Relaxed structures from a DFT study of these cases:
- an O vacancy with added NH near the interface of amorphous SiO2 on amorphous InGaZnO4
- an O vacancy near the interface of amorphous SiO2 on amorphous InGaZnO4

They can include metastable forms and reference structures, such as a clean host or a free molecule. Learned potentials proposed many of the starting structures, and made any amorphous part.

A periodic cell (Ga20HIn20NO149Si35Zn20, charge +1, net moment 1 μB), relaxed in HSE06:
246
Lattice="11 0 0 0 11 0 0 0 26.3236" pbc="T T T"
Si 9.254 9.961 0.125
O 7.548 9.709 0.185
O 6.767 1.802 0.353
O 4.714 3.623 0.474
Zn 0.513 5.733 0.55
O 9.505 0.43 0.592
Zn 8.843 2.151 0.648
O 1.647 7.453 0.561
Ga 6.342 0.077 0.733
O 2.198 2.517 0.731
In 5.37 5.598 0.8
O 2.209 10.453 0.819
O 9.61 5.984 0.901
O 10.061 8.945 1.122
N 6.76 7.03 1.639
Ga 0.96 8.688 1.946
In 8.887 7.472 2.036
Zn 2.891 3.88 2.084
In 1.907 1.003 2.203
O 9.002 3.232 2.23
O 1.016 4.724 2.232
H 6.275 7.466 2.433
O 6.053 10.724 2.475
O 4.279 5.317 2.615
Zn 4.578 9.407 2.825
Ga 10.653 3.593 2.894
O 2.678 8.449 2.889
O 10.899 7.451 3.116
O 0.736 10.232 3.119
O 5.981 2.809 3.191
O 0.388 1.963 3.268
O 3.484 10.938 3.356
O 3.086 2.511 3.481
Zn 7.843 2.465 3.536
Zn 3.64 6.929 3.704
O 8.209 8.553 3.716
Ga 5.535 4.487 3.786
Zn 7.387 10.271 3.922
In 5.021 1.189 4.032
O 6.997 5.596 3.967
Zn 0.748 5.881 3.998
O 5.16 8.104 4.183
Ga 2.206 9.872 4.206
O 8.531 0.81 4.324
O 10.335 4.494 4.533
In 10.631 0.614 4.673
O 2.419 6.112 4.93
In 9.951 8.2 4.869
Zn 6.847 7.383 4.956
Ga 2.571 2.193 5.229
O 6.03 10.778 5.23
O 1.752 0.544 5.405
In 8.39 4.919 5.43
O 4.755 4.56 5.451
O 7.296 3.134 5.593
O 2.713 8.998 5.714
O 10.693 9.835 5.766
O 4.28 1.889 5.928
O 8.61 6.93 5.868
Zn 4.963 9.258 5.988
O 0.211 6.987 6.096
O 10.152 1.848 6.341
O 1.873 3.563 6.28
Ga 3.159 4.979 6.297
In 7.999 1.297 6.444
Zn 10.882 3.652 6.391
Ga 1.908 7.534 6.528
Ga 5.625 3.495 6.748
O 6.22 7.939 6.948
O 9.458 4.773 7.306
In 1.995 10.479 7.282
O 8.214 10.456 7.332
O 3.017 6.386 7.448
Ga 10.021 6.613 7.519
O 6.142 1.805 7.623
O 6.603 4.895 7.648
Zn 10.068 9.811 7.635
O 4.226 10.137 7.614
Ga 4.504 0.951 7.673
O 4.004 3.894 7.908
Ga 7.524 8.848 7.884
O 2.733 1.278 8.142
O 1.565 8.608 8.155
O 9.217 8.117 8.255
Zn 10.382 1.658 8.408
Zn 5.683 6.611 8.392
O 8.495 2.226 8.463
Ga 2.396 3.03 8.466
O 0.322 10.977 8.497
Ga 7.952 4.026 8.627
O 0.559 3.265 8.75
O 0.375 6.153 8.777
Ga 6.758 1.497 9.443
In 2.285 6.982 9.405
O 4.347 7.644 9.497
O 6.85 9.17 9.578
O 4.991 0.726 9.697
Ga 10.774 4.688 9.671
Zn 4.811 4.093 9.85
In 4.742 9.621 9.756
O 6.609 3.319 9.929
O 8.942 4.907 9.928
Zn 0.902 9.671 10.041
O 3.103 3.021 10.255
O 6.29 6.145 10.42
O 3.484 5.564 10.564
O 7.642 0.733 10.843
O 2.834 10.134 10.758
In 8.324 9.704 10.932
O 10.277 10.369 10.883
In 3.13 1.131 11.028
O 1.369 8.005 11.086
Ga 7.926 5.848 11.221
O 0.521 4.987 11.33
Ga 4.774 6.74 11.314
O 9.76 2.514 11.447
Zn 2.352 4.293 11.522
O 8.966 7.287 11.679
In 7.739 2.648 11.846
Ga 10.569 0.906 11.895
O 1.269 1.598 12.007
O 4.748 8.507 12.037
O 5.707 2.509 12.339
In 0.118 6.925 12.359
Zn 10.556 3.854 12.623
O 7.592 4.637 12.569
In 2.686 8.925 12.737
O 7.568 9.497 12.841
O 3.6 1.148 13.082
O 4.562 5.724 13.06
O 2.186 6.871 13.37
O 9.917 0.052 13.457
Si 5.115 1.552 13.536
O 2.456 4.182 13.45
Zn 8.5 7.905 13.546
Ga 5.743 9.208 13.521
O 5.923 0.144 13.649
O 10.24 5.513 13.659
O 10.394 8.394 13.72
Zn 7.899 0.195 13.844
O 1.359 10.137 13.759
In 5.953 4.239 13.883
Si 3.113 5.635 13.882
In 1.905 2.082 14.01
O 8.225 2.107 14.018
O 10.854 2.703 14.149
Si 10.834 9.882 14.176
O 6.627 7.763 14.386
O 4.062 9.23 14.494
O 5.129 2.554 14.771
Si 9.466 2.568 14.981
Si 9.748 5.473 15.197
O 8.636 6.66 15.394
O 9.086 4.044 15.539
O 6.347 5.31 15.515
O 3.407 5.655 15.468
Si 6.988 6.739 15.604
O 10.382 10.041 15.743
O 2.092 2.017 15.979
Si 4.038 9.703 16.06
O 9.729 1.573 16.221
O 0.006 5.724 16.155
O 5.369 10.603 16.234
O 7.896 10.805 16.404
O 2.736 10.527 16.511
Si 9.504 0.037 16.658
O 4.369 3.739 17.037
Si 3.571 5.117 16.989
O 6.638 7.409 17.024
Si 2.452 1.008 17.147
O 4.211 8.464 17.064
Si 6.501 0.199 17.19
O 6.293 1.789 17.371
O 2.076 4.95 17.605
Si 0.577 5.547 17.639
Si 5.241 7.495 17.836
Si 4.945 2.533 17.91
O 4.432 6.113 17.937
O 3.773 1.425 18.009
O 1.246 0.937 18.224
O 9.876 10.828 18.206
O 0.619 7.038 18.273
O 10.591 4.612 18.527
O 6.468 10.513 18.648
Si 10.899 0.755 19.066
O 10.084 2.132 19.327
O 5.714 8.062 19.284
O 5.353 3.12 19.373
O 2.651 8.145 19.612
Si 1.203 7.426 19.71
Si 10.351 3.644 19.794
Si 5.909 9.582 19.828
O 3.122 4.035 20.415
O 4.426 9.973 20.369
O 0.258 0.072 20.48
O 0.209 8.442 20.475
Si 4.705 3.882 20.617
O 1.38 6.08 20.574
O 0.661 3.576 20.722
O 9.146 4.212 20.754
O 5.257 5.395 20.824
Si 3.377 8.86 20.875
Si 1.798 4.625 21.091
O 6.878 9.72 21.103
Si 0.64 9.759 21.319
O 2.216 9.637 21.692
O 4.075 7.682 21.77
O 4.978 3.057 21.977
Si 5.033 6.414 22.049
Si 8.854 3.999 22.325
O 6.514 6.925 22.417
O 7.555 3.092 22.532
O 6.157 0.845 22.562
Si 6.818 10.379 22.586
O 1.965 4.773 22.688
O 10.864 9.785 22.72
Si 6.132 2.408 22.88
O 8.91 8.016 22.915
O 10.172 3.408 23.035
O 8.365 10.593 23.037
O 8.558 5.407 23.192
O 4.422 5.57 23.324
Si 7.837 6.891 23.29
Si 9.461 9.476 23.397
O 6.037 9.442 23.619
Si 2.978 5.054 23.887
O 5.78 2.674 24.438
Si 10.64 3.404 24.589
O 0.805 2.313 24.818
O 3.013 3.687 24.764
O 2.477 6.316 24.794
O 7.468 6.983 24.89
O 9.694 9.472 24.983
O 3.051 0.926 25.123
O 10.988 4.898 25.142
O 2.895 9.064 25.09
Si 2.309 2.368 25.436
O 9.242 3.127 25.387
In 6.051 8.545 25.381
In 8.744 5.218 25.581
Si 2.826 7.57 25.745
Si 3.208 10.482 25.879
Si 6 3.084 25.975
O 6.897 4.459 26.111
O 4.435 7.311 26.204
O 4.832 10.273 26.265

A periodic cell (Ga20HIn20NO149Si35Zn20), relaxed in HSE06:
246
Lattice="11 0 0 0 11 0 0 0 26.3236" pbc="T T T"
O 4.77 10.329 0.028
Si 9.35 10.112 0.091
O 7.666 10.033 0.18
O 9.832 0.569 0.424
O 6.744 1.901 0.409
O 1.572 7.494 0.525
Zn 8.868 2.147 0.589
O 4.678 3.752 0.55
Zn 0.496 5.781 0.554
Ga 6.284 0.17 0.722
O 2.171 2.521 0.721
O 2.149 10.459 0.824
In 5.416 5.77 0.898
O 9.607 5.996 0.983
O 10.05 9.061 1.142
N 6.715 7.448 1.18
In 8.764 7.57 1.901
Ga 0.933 8.749 1.901
Zn 2.995 3.891 1.991
H 6.27 7.944 1.952
In 1.878 1.029 2.191
O 9.05 3.222 2.182
O 1.059 4.743 2.204
O 6.021 10.784 2.48
O 4.307 5.405 2.667
Zn 4.525 9.453 2.733
Ga 10.682 3.631 2.866
O 2.676 8.491 2.863
O 10.921 7.503 3.082
O 0.72 10.28 3.123
O 5.988 2.852 3.197
O 0.436 2.03 3.327
O 3.121 2.55 3.445
O 3.466 10.976 3.371
Zn 7.849 2.502 3.466
Zn 3.649 7.001 3.729
O 8.176 8.569 3.664
Ga 5.535 4.523 3.803
Zn 0.784 5.928 3.9
Zn 7.387 10.304 3.861
In 5.019 1.224 4.019
O 6.996 5.622 3.962
O 8.534 0.847 4.249
O 5.138 8.228 4.211
Ga 2.19 9.891 4.19
O 10.34 4.546 4.498
In 10.617 0.638 4.655
In 9.941 8.195 4.804
O 2.406 6.161 4.932
Zn 6.838 7.417 4.863
Ga 2.542 2.217 5.17
O 6.129 10.893 5.261
O 1.721 0.574 5.408
In 8.396 4.955 5.394
O 4.741 4.587 5.463
O 7.282 3.178 5.604
O 2.641 9.03 5.716
O 10.589 9.857 5.734
O 8.591 6.97 5.848
O 4.238 1.895 5.908
Zn 5.027 9.323 5.96
O 0.186 7.033 6.108
O 1.853 3.577 6.249
O 10.097 1.881 6.308
Zn 10.862 3.673 6.329
Ga 3.13 4.993 6.282
In 7.921 1.277 6.367
Ga 1.889 7.547 6.521
Ga 5.627 3.535 6.747
O 6.216 7.965 6.941
O 9.443 4.799 7.291
In 1.984 10.501 7.265
O 2.986 6.391 7.448
O 8.175 10.514 7.411
Ga 10.005 6.641 7.51
Ga 4.489 0.982 7.642
O 6.114 1.847 7.61
Zn 10.037 9.842 7.606
O 4.238 10.162 7.568
O 6.577 4.922 7.684
O 3.979 3.902 7.906
Ga 7.518 8.862 7.873
O 2.731 1.274 8.176
O 1.582 8.634 8.187
Zn 10.352 1.674 8.343
O 9.209 8.143 8.262
O 8.471 2.237 8.444
Zn 5.69 6.637 8.384
Ga 2.385 3.03 8.467
O 0.303 10.998 8.462
Ga 7.953 4.037 8.605
O 0.553 3.27 8.739
O 0.356 6.178 8.788
Ga 6.782 1.5 9.407
In 2.289 6.978 9.403
O 4.353 7.645 9.497
O 6.839 9.144 9.578
O 5.011 0.724 9.682
Ga 10.777 4.693 9.659
In 4.74 9.628 9.702
Zn 4.815 4.093 9.824
O 6.611 3.317 9.932
O 8.944 4.887 9.93
Zn 0.916 9.648 9.999
O 3.109 3.021 10.258
O 6.304 6.152 10.435
O 3.494 5.566 10.569
O 2.853 10.125 10.745
O 7.657 0.73 10.824
In 8.334 9.702 10.887
O 10.296 10.344 10.862
In 3.157 1.122 11.009
O 1.391 7.994 11.1
Ga 7.936 5.836 11.221
O 0.533 4.969 11.324
Ga 4.785 6.737 11.317
O 9.777 2.495 11.447
Zn 2.369 4.291 11.528
O 8.992 7.26 11.677
In 7.751 2.653 11.814
Ga 10.593 0.886 11.864
O 1.291 1.573 12.001
O 4.75 8.484 12.066
O 5.737 2.49 12.356
In 0.136 6.9 12.354
Zn 10.576 3.829 12.622
O 7.609 4.626 12.574
In 2.703 8.907 12.734
O 7.572 9.483 12.8
O 3.626 1.132 13.073
O 4.579 5.705 13.071
O 9.941 0.031 13.43
O 2.204 6.852 13.389
Si 5.136 1.536 13.548
O 2.47 4.167 13.458
Zn 8.517 7.903 13.524
Ga 5.762 9.192 13.529
O 5.943 0.128 13.679
O 10.257 5.486 13.659
O 10.409 8.374 13.706
Zn 7.922 0.192 13.758
O 1.379 10.114 13.764
In 5.975 4.224 13.891
Si 3.134 5.617 13.897
In 1.927 2.059 14.002
O 8.247 2.088 14.009
O 10.878 2.677 14.153
Si 10.848 9.861 14.159
O 6.686 7.774 14.41
O 4.101 9.213 14.522
O 5.139 2.544 14.78
Si 9.486 2.535 14.979
Si 9.775 5.441 15.199
O 8.676 6.632 15.422
O 9.11 4.012 15.541
O 6.371 5.313 15.514
O 3.437 5.632 15.484
Si 7.031 6.732 15.623
O 10.377 10.008 15.719
O 2.132 1.995 15.971
O 0.052 5.676 16.142
Si 4.079 9.682 16.088
O 9.74 1.532 16.215
O 5.401 10.584 16.299
O 2.769 10.505 16.517
O 7.913 10.765 16.489
Si 9.52 10.996 16.663
Si 3.611 5.112 17.012
O 6.677 7.396 17.047
Si 2.491 0.99 17.142
O 4.408 3.732 17.068
O 4.243 8.444 17.095
Si 6.528 0.18 17.264
O 6.325 1.777 17.414
O 2.114 4.955 17.629
Si 0.597 5.506 17.638
Si 4.974 2.522 17.945
Si 5.285 7.489 17.87
O 3.802 1.413 18.013
O 4.479 6.102 17.96
O 1.289 0.916 18.217
O 9.947 10.752 18.19
O 0.575 6.991 18.288
O 10.617 4.537 18.492
O 6.485 10.529 18.744
Si 10.946 0.699 19.05
O 10.107 2.06 19.284
O 5.756 8.067 19.317
O 5.36 3.092 19.417
O 2.611 8.091 19.609
Si 1.163 7.377 19.726
Si 10.364 3.568 19.758
Si 5.881 9.587 19.9
O 4.354 9.947 20.322
O 0.304 0.028 20.465
O 3.137 4.019 20.45
O 0.18 8.399 20.497
O 1.346 6.027 20.579
O 0.672 3.515 20.691
Si 4.717 3.843 20.673
O 9.125 4.093 20.681
O 5.291 5.347 20.883
Si 3.348 8.812 20.863
Si 1.786 4.577 21.101
Si 0.632 9.719 21.331
O 6.729 9.738 21.255
O 4.076 7.652 21.743
O 2.201 9.569 21.71
O 4.974 2.985 22.016
Si 5.034 6.396 22.083
Si 8.832 3.949 22.264
O 7.547 3.022 22.526
O 6.493 6.944 22.458
O 1.928 4.72 22.696
O 10.854 9.805 22.721
O 6.095 0.806 22.849
O 8.921 8.03 22.843
Si 6.779 10.344 22.771
Si 6.122 2.403 22.982
O 10.162 3.397 22.992
O 8.563 5.398 22.992
O 8.362 10.597 23.056
Si 7.885 6.864 23.225
O 4.375 5.562 23.333
Si 9.453 9.469 23.398
Si 2.924 5.071 23.899
O 6.147 9.357 23.859
O 5.784 2.838 24.506
Si 10.588 3.431 24.557
O 2.366 6.36 24.723
O 0.758 2.35 24.807
O 2.975 3.712 24.795
O 7.64 6.903 24.835
O 9.697 9.439 24.983
O 2.997 0.934 25.12
O 10.925 4.921 25.14
O 2.838 9.098 25.085
O 9.166 3.167 25.324
Si 2.259 2.378 25.427
In 8.741 5.25 25.64
In 6.253 8.451 25.647
Si 2.767 7.586 25.711
Si 3.172 10.491 25.891
Si 5.973 3.203 26.067
O 4.307 7.276 26.191
O 6.899 4.54 26.255

A periodic cell (Ga20HIn20NO149Si35Zn20, charge +2), relaxed in HSE06:
246
Lattice="11 0 0 0 11 0 0 0 26.3236" pbc="T T T"
O 7.507 9.568 0.228
Si 9.201 9.904 0.2
O 6.772 1.73 0.314
O 4.735 3.538 0.457
Zn 0.505 5.705 0.496
Zn 8.83 2.093 0.646
O 1.666 7.393 0.591
Ga 6.358 0.012 0.736
O 2.178 2.449 0.687
In 5.409 5.491 0.802
O 9.598 5.97 0.823
O 2.171 10.383 0.794
O 9.319 0.325 0.856
O 10.06 8.84 1.096
Ga 0.931 8.657 1.926
Zn 2.775 3.829 2.02
In 8.883 7.366 2.063
In 1.876 0.952 2.17
O 8.961 3.237 2.204
O 0.953 4.694 2.203
N 6.807 6.394 2.26
O 4.116 5.255 2.54
O 6.02 10.7 2.476
H 6.261 7.203 2.571
Zn 4.553 9.372 2.808
Ga 10.613 3.558 2.872
O 2.639 8.429 2.892
O 10.869 7.404 3.122
O 0.703 10.204 3.108
O 0.358 1.93 3.222
O 5.929 2.737 3.172
O 3.441 10.913 3.324
O 3.063 2.519 3.477
Zn 7.804 2.483 3.506
O 6.809 5.573 3.467
Zn 3.571 6.882 3.646
O 8.208 8.613 3.625
Ga 5.312 4.365 3.675
Zn 7.386 10.308 3.894
In 4.987 1.119 4.024
Zn 0.731 5.839 3.965
O 5.118 8.023 4.13
Ga 2.172 9.853 4.198
O 8.489 0.853 4.361
O 10.334 4.455 4.527
In 10.61 0.615 4.656
In 9.905 8.19 4.847
O 2.376 6.106 4.933
Zn 6.774 7.512 4.944
Ga 2.566 2.182 5.225
O 5.975 10.692 5.205
O 1.737 0.535 5.401
O 4.8 4.635 5.411
O 7.293 3.217 5.516
In 8.452 4.889 5.483
O 8.443 6.869 5.578
O 2.713 8.995 5.708
O 10.643 9.832 5.729
O 4.293 1.908 5.901
Zn 4.89 9.248 6.016
O 0.149 6.997 6.114
O 10.166 1.871 6.335
O 1.9 3.569 6.285
Ga 3.176 5 6.289
Zn 10.924 3.66 6.43
In 8.032 1.358 6.453
Ga 1.877 7.533 6.508
Ga 5.638 3.544 6.734
O 6.214 7.988 6.958
O 9.512 4.838 7.316
In 2.01 10.488 7.297
O 2.994 6.402 7.436
O 8.22 10.517 7.366
O 6.169 1.849 7.577
O 6.649 4.931 7.617
Ga 10.137 6.614 7.642
Zn 10.075 9.827 7.609
O 4.21 10.164 7.63
Ga 4.523 0.978 7.663
O 4.034 3.93 7.874
Ga 7.506 8.917 7.891
O 2.744 1.312 8.108
O 9.192 8.107 8.12
O 1.531 8.606 8.13
Zn 10.391 1.664 8.423
O 8.515 2.285 8.45
Ga 2.413 3.058 8.441
Zn 5.736 6.651 8.42
O 0.325 10.983 8.488
O 0.567 3.281 8.735
Ga 7.951 4.072 8.661
O 0.432 6.144 8.867
Ga 6.769 1.541 9.43
In 2.327 7.029 9.412
O 4.372 7.682 9.489
O 6.875 9.201 9.601
O 5.014 0.769 9.657
Ga 10.799 4.657 9.735
In 4.762 9.659 9.787
O 6.611 3.36 9.914
Zn 4.817 4.124 9.859
O 8.968 4.959 9.927
Zn 0.905 9.711 10.069
O 3.11 3.056 10.229
O 6.321 6.188 10.418
O 3.519 5.592 10.562
O 2.847 10.18 10.743
O 7.656 0.782 10.825
O 10.284 10.43 10.883
In 3.126 1.175 11.032
In 8.332 9.766 10.974
O 1.39 8.046 11.091
Ga 7.951 5.886 11.241
Ga 4.802 6.77 11.328
O 9.775 2.567 11.445
O 0.549 4.998 11.37
Zn 2.385 4.323 11.531
O 8.991 7.325 11.685
Ga 10.58 0.957 11.917
In 7.753 2.661 11.877
O 1.279 1.652 12.011
O 4.766 8.55 12.025
O 5.713 2.531 12.321
In 0.144 6.957 12.376
O 7.599 4.661 12.566
Zn 10.571 3.888 12.664
In 2.701 8.958 12.755
O 7.592 9.536 12.877
O 3.608 1.174 13.075
O 4.581 5.76 13.059
O 2.205 6.898 13.367
O 9.921 0.087 13.463
Si 5.125 1.578 13.525
O 2.485 4.206 13.454
Ga 5.757 9.236 13.53
O 5.933 0.173 13.647
Zn 8.525 7.934 13.564
O 10.248 5.553 13.672
O 10.419 8.433 13.725
O 1.37 10.188 13.749
Zn 7.903 0.215 13.94
In 5.965 4.268 13.892
Si 3.133 5.664 13.887
In 1.922 2.108 14.028
O 8.235 2.137 14.033
O 10.864 2.72 14.164
Si 10.849 9.924 14.181
O 6.628 7.771 14.366
O 4.07 9.248 14.491
O 5.139 2.582 14.758
Si 9.475 2.6 15.002
Si 9.757 5.512 15.212
O 8.643 6.7 15.395
O 9.097 4.08 15.545
O 6.368 5.33 15.523
O 3.427 5.68 15.468
Si 6.993 6.766 15.6
O 10.401 10.083 15.749
O 2.088 2.035 15.995
Si 4.041 9.714 16.064
O 9.729 1.607 16.242
O 0.012 5.763 16.17
O 5.383 10.6 16.229
O 7.907 10.831 16.388
O 2.742 10.546 16.504
Si 9.516 0.067 16.673
O 4.369 3.744 17.023
Si 3.579 5.128 16.988
O 6.633 7.448 17.009
O 4.197 8.47 17.063
Si 6.506 0.206 17.19
Si 2.453 1.019 17.158
O 6.293 1.796 17.368
O 2.083 4.968 17.599
Si 0.589 5.571 17.651
Si 5.238 7.506 17.83
Si 4.947 2.546 17.908
O 4.448 6.115 17.934
O 3.776 1.436 18.014
O 1.249 0.937 18.236
O 9.873 10.851 18.221
O 0.633 7.056 18.295
O 10.608 4.626 18.535
O 6.476 10.513 18.644
Si 10.905 0.768 19.088
O 10.097 2.15 19.345
O 5.711 8.061 19.278
O 5.354 3.147 19.364
O 2.662 8.146 19.641
Si 1.205 7.445 19.735
Si 10.366 3.663 19.805
Si 5.92 9.576 19.822
O 3.129 4.102 20.399
O 4.447 9.971 20.389
O 0.263 0.091 20.506
O 0.212 8.47 20.49
Si 4.707 3.912 20.605
O 1.355 6.107 20.616
O 0.672 3.595 20.741
O 9.155 4.242 20.757
O 5.294 5.409 20.837
Si 3.391 8.865 20.9
Si 1.804 4.653 21.105
O 6.909 9.68 21.085
Si 0.65 9.777 21.344
O 2.229 9.647 21.714
O 4.089 7.684 21.799
O 4.947 3.07 21.963
Si 5.056 6.419 22.064
Si 8.847 4.012 22.32
O 6.186 0.861 22.428
O 6.53 6.947 22.45
O 7.522 3.146 22.524
Si 6.834 10.395 22.539
O 1.992 4.779 22.704
Si 6.119 2.402 22.827
O 10.879 9.79 22.751
O 10.146 3.376 23.026
O 8.919 8.037 23.038
O 8.374 10.615 23.006
O 8.576 5.416 23.226
O 4.455 5.558 23.338
Si 7.84 6.898 23.344
Si 9.469 9.525 23.434
O 6.023 9.519 23.607
Si 3.027 4.992 23.896
O 5.765 2.574 24.398
Si 10.655 3.331 24.564
O 3.052 3.59 24.72
O 0.823 2.239 24.757
O 2.555 6.195 24.9
O 7.418 6.958 24.934
O 9.689 9.644 25.021
O 3.051 0.836 25.106
O 0 4.822 25.123
O 2.954 8.957 25.116
In 6.002 8.538 25.314
Si 2.321 2.289 25.388
O 9.279 3.029 25.391
In 8.752 5.127 25.538
Si 2.88 7.481 25.813
Si 5.998 3 25.925
Si 3.205 10.405 25.879
O 6.897 4.382 26.032
O 4.502 7.258 26.301
O 4.824 10.218 26.289

A periodic cell (Ga20HIn20NO149Si35Zn20, charge +3, net moment 1 μB), relaxed in HSE06:
246
Lattice="11 0 0 0 11 0 0 0 26.3236" pbc="T T T"
O 7.514 9.581 0.223
Si 9.212 9.915 0.189
O 6.761 1.733 0.327
O 4.729 3.552 0.469
Zn 0.516 5.704 0.482
Zn 8.828 2.093 0.628
O 1.679 7.386 0.597
Ga 6.352 0.011 0.737
O 2.178 2.43 0.687
In 5.426 5.502 0.813
O 9.61 5.965 0.826
O 2.152 10.352 0.802
O 9.331 0.332 0.855
O 10.072 8.851 1.086
Ga 0.953 8.683 1.897
Zn 2.812 3.824 1.99
In 8.904 7.376 2.053
In 1.873 0.947 2.169
O 8.983 3.235 2.195
O 0.978 4.689 2.191
N 6.829 6.397 2.277
O 6.016 10.703 2.483
O 4.131 5.273 2.551
H 6.29 7.213 2.583
Zn 4.542 9.381 2.788
Ga 10.635 3.559 2.858
O 2.657 8.441 2.892
O 10.884 7.419 3.114
O 0.705 10.211 3.115
O 5.942 2.749 3.184
O 0.389 1.944 3.254
O 3.439 10.927 3.338
O 3.092 2.537 3.476
Zn 7.814 2.474 3.474
O 6.822 5.583 3.492
O 8.21 8.612 3.628
Ga 5.316 4.374 3.683
Zn 3.589 6.899 3.658
Zn 0.754 5.847 3.92
Zn 7.391 10.313 3.882
In 4.99 1.133 4.027
O 5.122 8.065 4.167
Ga 2.172 9.854 4.199
O 8.493 0.863 4.35
O 10.35 4.464 4.515
In 10.606 0.625 4.664
In 9.915 8.193 4.836
O 2.373 6.122 4.933
Zn 6.79 7.525 4.949
Ga 2.554 2.195 5.205
O 6.021 10.75 5.234
O 1.727 0.553 5.418
O 4.793 4.646 5.418
In 8.465 4.892 5.427
O 7.28 3.236 5.543
O 8.454 6.872 5.602
O 2.696 9.01 5.72
O 10.614 9.844 5.737
O 4.271 1.911 5.915
Zn 4.914 9.278 6.002
O 0.142 7.009 6.12
O 10.125 1.881 6.344
O 1.891 3.567 6.298
Ga 3.164 5.01 6.281
In 7.986 1.343 6.434
Zn 10.905 3.664 6.417
Ga 1.868 7.54 6.505
Ga 5.633 3.555 6.73
O 6.218 8.009 6.97
O 9.474 4.833 7.308
In 2.006 10.499 7.295
O 2.989 6.41 7.435
O 8.206 10.548 7.428
O 6.153 1.87 7.6
Ga 10.102 6.615 7.623
Zn 10.061 9.834 7.612
O 4.217 10.181 7.623
Ga 4.514 0.997 7.661
O 6.594 4.924 7.688
O 4.014 3.932 7.87
Ga 7.504 8.931 7.915
O 9.182 8.114 8.141
O 1.529 8.62 8.145
O 2.743 1.302 8.185
Zn 10.365 1.664 8.402
Ga 2.389 3.069 8.414
Zn 5.716 6.665 8.396
O 8.483 2.277 8.491
O 0.319 10.993 8.488
O 0.547 3.28 8.73
Ga 7.94 4.072 8.664
O 0.411 6.152 8.852
Ga 6.783 1.539 9.443
In 2.309 7.03 9.399
O 4.363 7.696 9.485
O 6.862 9.217 9.625
O 5.017 0.778 9.685
Ga 10.795 4.665 9.72
Zn 4.805 4.149 9.796
In 4.753 9.675 9.765
O 8.961 4.963 9.924
O 6.591 3.346 9.994
Zn 0.877 9.687 10.036
O 3.097 3.078 10.219
O 6.321 6.211 10.413
O 3.514 5.607 10.547
O 2.835 10.163 10.735
O 7.601 0.801 10.916
In 3.058 1.166 10.922
O 10.25 10.418 10.861
In 8.306 9.755 11.008
O 1.386 8.047 11.094
Ga 7.964 5.941 11.195
Ga 4.789 6.803 11.281
O 9.796 2.579 11.434
O 0.545 5.011 11.359
Zn 2.387 4.34 11.518
O 8.985 7.375 11.682
Ga 10.554 0.942 11.879
In 7.793 2.7 11.871
O 1.259 1.619 11.98
O 4.759 8.551 12.038
In 0.146 6.962 12.372
O 5.733 2.663 12.541
O 7.652 4.707 12.534
Zn 10.589 3.901 12.66
In 2.69 8.962 12.744
O 7.572 9.528 12.93
O 3.602 1.188 13.002
O 4.562 5.781 13.04
O 9.922 0.09 13.448
O 2.48 4.193 13.44
O 2.194 6.895 13.379
Si 5.082 1.505 13.515
Zn 8.541 7.932 13.589
Ga 5.75 9.178 13.554
O 5.917 0.165 13.677
O 10.248 5.565 13.669
O 10.433 8.443 13.723
In 6.032 4.467 13.824
O 1.378 10.216 13.755
Si 3.115 5.652 13.882
Zn 7.916 0.212 13.955
In 1.861 2.056 13.978
O 8.224 2.142 14.019
O 10.853 2.726 14.164
Si 10.854 9.935 14.178
O 6.63 7.711 14.38
O 4.067 9.231 14.5
O 5.16 2.654 14.689
Si 9.46 2.605 14.997
Si 9.782 5.51 15.217
O 8.675 6.705 15.42
O 9.09 4.088 15.531
O 3.463 5.646 15.453
O 6.415 5.3 15.565
Si 7.03 6.753 15.645
O 10.396 10.094 15.74
O 2.246 1.969 15.908
Si 4.035 9.666 16.086
O 9.706 1.607 16.231
O 0.05 5.725 16.162
O 5.366 10.576 16.235
O 7.895 10.819 16.375
O 2.736 10.482 16.553
Si 9.504 0.066 16.671
O 4.393 3.683 16.965
Si 3.606 5.083 16.972
O 6.659 7.428 17.045
Si 2.464 0.986 17.141
O 4.216 8.409 17.059
Si 6.498 0.172 17.199
O 6.265 1.764 17.351
O 2.112 4.92 17.58
Si 0.62 5.538 17.651
Si 4.935 2.518 17.93
O 4.488 6.052 17.924
Si 5.252 7.462 17.855
O 3.758 1.415 18.039
O 1.2 0.984 18.142
O 9.857 10.851 18.217
O 0.674 7.026 18.28
O 10.632 4.604 18.531
O 6.473 10.479 18.646
Si 10.903 0.775 19.064
O 10.088 2.145 19.349
O 5.709 8.032 19.298
O 5.34 3.152 19.361
Si 1.209 7.428 19.734
O 2.675 8.112 19.651
Si 10.372 3.655 19.812
Si 5.917 9.552 19.839
O 3.129 4.119 20.398
O 4.441 9.949 20.391
O 0.322 0.088 20.456
O 0.213 8.47 20.458
Si 4.703 3.916 20.615
O 1.327 6.096 20.627
O 0.68 3.577 20.744
O 9.161 4.244 20.755
O 5.306 5.404 20.847
Si 3.39 8.841 20.913
Si 1.799 4.647 21.116
O 6.905 9.676 21.097
Si 0.653 9.773 21.319
O 2.223 9.622 21.716
O 4.089 7.668 21.817
O 4.938 3.063 21.965
Si 5.061 6.408 22.08
Si 8.846 4.013 22.317
O 6.179 0.865 22.43
O 7.515 3.154 22.518
O 6.531 6.949 22.467
Si 6.821 10.398 22.55
O 1.996 4.772 22.713
O 10.857 9.814 22.709
Si 6.116 2.406 22.832
O 10.144 3.37 23.019
O 8.921 8.043 23.038
O 8.357 10.619 23.023
O 8.583 5.417 23.225
O 4.462 5.538 23.349
Si 7.85 6.899 23.348
Si 9.467 9.535 23.426
O 6 9.528 23.615
Si 3.034 4.97 23.905
O 5.765 2.582 24.406
Si 10.65 3.325 24.557
O 3.052 3.561 24.719
O 0.811 2.226 24.761
O 2.569 6.165 24.923
O 7.433 6.959 24.941
O 9.707 9.655 25.012
O 3.035 0.811 25.114
O 0.001 4.814 25.119
O 2.957 8.939 25.116
In 6.011 8.536 25.314
Si 2.31 2.267 25.385
O 9.267 3.031 25.378
In 8.755 5.128 25.54
Si 2.892 7.464 25.817
Si 5.991 3.006 25.935
Si 3.196 10.383 25.886
O 6.898 4.383 26.049
O 4.516 7.256 26.306
O 4.811 10.205 26.315
